Relaxed structures from a DFT study of a free-standing (010) film of 6 cation layers cut from polar orthorhombic (Pca21) HfO2; polar axis c, at -3% biaxial strain, bare

They can include metastable forms, forms that only their symmetry keeps from distorting, and reference structures, such as a clean host or a free molecule. Many lattices were held, and may come from another functional. Learned potentials proposed many of the starting structures, and made any amorphous part.

A bulk crystal (HfO2), relaxed in r2SCAN+rVV10 with the lattice of the film's plane held:
{"group": "Pca2_1", "cell": {"a": 5.068, "b": 5.127, "c": 4.887}, "sites": [["Hf", "4a", 0.0306, 0.267, 0.2394], ["O", "4a", 0.1206, 0.0821, 0.6186], ["O", "4a", 0.2419, 0.5405, 0.991]]}

A film (12 Hf and 24 O atoms), relaxed in r2SCAN+rVV10:
36
Lattice="4.887 0 0 0 5.068 0 0 0 29.2" pbc="T T F"
O 2.173 4.208 6.982
O 4.619 1.549 7.178
Hf 3.385 2.951 7.924
Hf 1.014 0.329 8.147
O 2.252 1.731 8.963
O 4.776 3.862 9.055
O 2.271 4.27 9.542
O 4.867 1.271 9.866
Hf 1.201 2.746 10.599
Hf 3.711 4.971 10.742
O 3.046 3.025 11.544
O 0.509 4.328 11.695
O 0.592 1.871 12.439
O 2.981 0.576 12.459
Hf 1.156 0.152 13.428
Hf 3.639 2.377 13.378
O 4.848 3.735 14.414
O 2.401 3.82 14.379
O 4.845 1.214 14.822
O 2.405 1.299 14.787
Hf 1.195 2.657 15.823
Hf 3.599 4.882 15.773
O 0.536 4.458 16.742
O 3.035 3.163 16.762
O 2.952 0.706 17.506
O 0.602 2.008 17.655
Hf 1.268 0.064 18.459
Hf 3.644 2.287 18.602
O 2.422 3.762 19.335
O 4.714 0.763 19.659
O 2.333 1.172 20.146
O 4.694 3.301 20.239
Hf 3.457 4.704 21.053
Hf 0.942 2.082 21.277
O 2.175 3.485 22.024
O 4.616 0.825 22.218
